Relaxed structures: Fm-3m Au(110) on Fm-3m SrF2(110)

2 cells of Au(110) on 1 of SrF2(110), with [001] along [1-10]; the film is strained by −0.7% and −0.7% in the plane and +1.2% along its normal. The learned potential PET-MAD placed the film on the substrate, for up to three pairs of terminations. DFT then relaxed up to 6 Å on each side of the interface, with the rest of the substrate held and the rest of the film rigid, and the same atoms of each slab alone.

The interface (Au16F18Sr9), relaxed in r2SCAN+rVV10:
43
Lattice="4.0827 0 0 0 5.7739 0 0 0 43.2" pbc="T T F"
F 2.042 1.354 7.159
F 2.042 4.419 7.151
Sr 0 0 7.287
Sr 2.04 2.887 9.111
F 0.001 1.447 9.199
F 0.001 4.326 9.197
Sr 4.082 0 11.235
F 2.042 1.446 11.201
F 2.042 4.326 11.2
F 0 1.444 13.257
Sr 2.041 2.887 13.257
F 0 4.33 13.257
Sr 0 0 15.298
F 2.041 1.444 15.298
F 2.041 4.33 15.298
F 0 1.444 17.339
Sr 2.041 2.887 17.339
F 0 4.33 17.339
Sr 4.082 0 19.365
F 2.041 1.443 19.379
F 2.041 4.33 19.379
F 4.081 1.441 21.404
Sr 2.04 2.886 21.441
F 4.081 4.332 21.404
F 2.039 1.38 23.394
F 2.039 4.392 23.394
Sr 4.08 5.773 23.371
Au 2.025 1.46 25.973
Au 2.025 4.317 25.973
Au 4.066 0.002 27.236
Au 4.066 2.889 27.273
Au 2.025 1.442 28.817
Au 2.025 4.335 28.817
Au 4.066 0.002 30.245
Au 4.066 2.889 30.251
Au 2.024 1.445 31.744
Au 2.024 4.332 31.744
Au 4.064 0.002 33.179
Au 4.064 2.889 33.179
Au 2.024 1.443 34.763
Au 2.024 4.33 34.763
Au 4.068 2.886 36.053
Au 4.068 5.772 36.053

The strained slab of Fm-3m Au(110) alone (Au16), relaxed in r2SCAN+rVV10:
16
Lattice="4.0827 0 0 0 5.7739 0 0 0 24" pbc="T T F"
Au 2.023 1.445 6.94
Au 2.023 4.332 6.94
Au 4.062 0.002 8.234
Au 4.062 2.889 8.234
Au 2.019 1.445 9.814
Au 2.019 4.332 9.814
Au 4.061 0.002 11.251
Au 4.061 2.889 11.251
Au 2.02 1.445 12.751
Au 2.02 4.332 12.751
Au 4.059 0.002 14.186
Au 4.059 2.889 14.186
Au 2.02 1.442 15.77
Au 2.02 4.329 15.77
Au 4.064 2.885 17.06
Au 4.064 5.772 17.06
